Relaxed crystal structures

Na2SnCl4 (Cmmm), relaxed in r2SCAN+rVV10:
{"group": "Cmmm", "cell": {"a": 7.818, "b": 11.379, "c": 4.068}, "sites": [["Na", "4e", 0.25, 0.25, 0], ["Sn", "2c", 0.5, 0, 0.5], ["Cl", "4g", 0.2474, 0, 0], ["Cl", "4j", 0, 0.2519, 0.5]]}

NaSnI3 (R3c), relaxed in r2SCAN+rVV10:
{"group": "R3c", "cell": {"a": 7.869, "c": 21.841}, "sites": [["Na", "6a", 0, 0, 0.29], ["Sn", "6a", 0, 0, -0.0262], ["I", "18b", 0.0173, 0.3494, 0.0502]]}

NaSnIBr2 (Cc), relaxed in r2SCAN+rVV10:
{"group": "Cc", "cell": {"a": 13.107, "b": 7.732, "c": 8.108, "beta": 121.19}, "sites": [["Na", "4a", 0.312, 0.2244, 0.936], ["Sn", "4a", -0.0037, 0.2474, -0.0097], ["Br", "4a", 0.9086, 0.4635, 0.2431], ["Br", "4a", 0.0614, 0.8858, 0.2361], ["I", "4a", 0.2487, 0.427, 0.2138]]}

KNaSn2Br6 (R3), relaxed in r2SCAN+rVV10:
{"group": "R3", "cell": {"a": 7.807, "c": 19.697}, "sites": [["Na", "3a", 0, 0, 0.312], ["K", "3a", 0, 0, 0.7933], ["Sn", "3a", 0, 0, -0.0002], ["Sn", "3a", 0, 0, 0.5089], ["Br", "9b", 0.0754, 0.3676, 0.0857], ["Br", "9b", 0.6222, 0.9684, 0.5822]]}

NaSnBr3 (Cc), relaxed in r2SCAN+rVV10:
{"group": "Cc", "cell": {"a": 12.763, "b": 7.699, "c": 7.921, "beta": 123.33}, "sites": [["Na", "4a", 0, 0.2447, 0], ["Sn", "4a", 0.1985, 0.261, 0.5796], ["Br", "4a", 0.0901, 0.4643, 0.808], ["Br", "4a", 0.2518, 0.1158, 0.3098], ["Br", "4a", 0.4401, 0.4215, 0.7781]]}

Na2Sn2I3Br3 (R3), relaxed in r2SCAN+rVV10:
{"group": "R3", "cell": {"a": 7.678, "c": 20.879}, "sites": [["Na", "3a", 0, 0, 0.319], ["Na", "3a", 0, 0, 0.7959], ["Sn", "3a", 0, 0, -0.0007], ["Sn", "3a", 0, 0, 0.4928], ["Br", "9b", 0.0275, 0.3631, 0.0718], ["I", "9b", 0.6414, 0.9832, 0.5714]]}
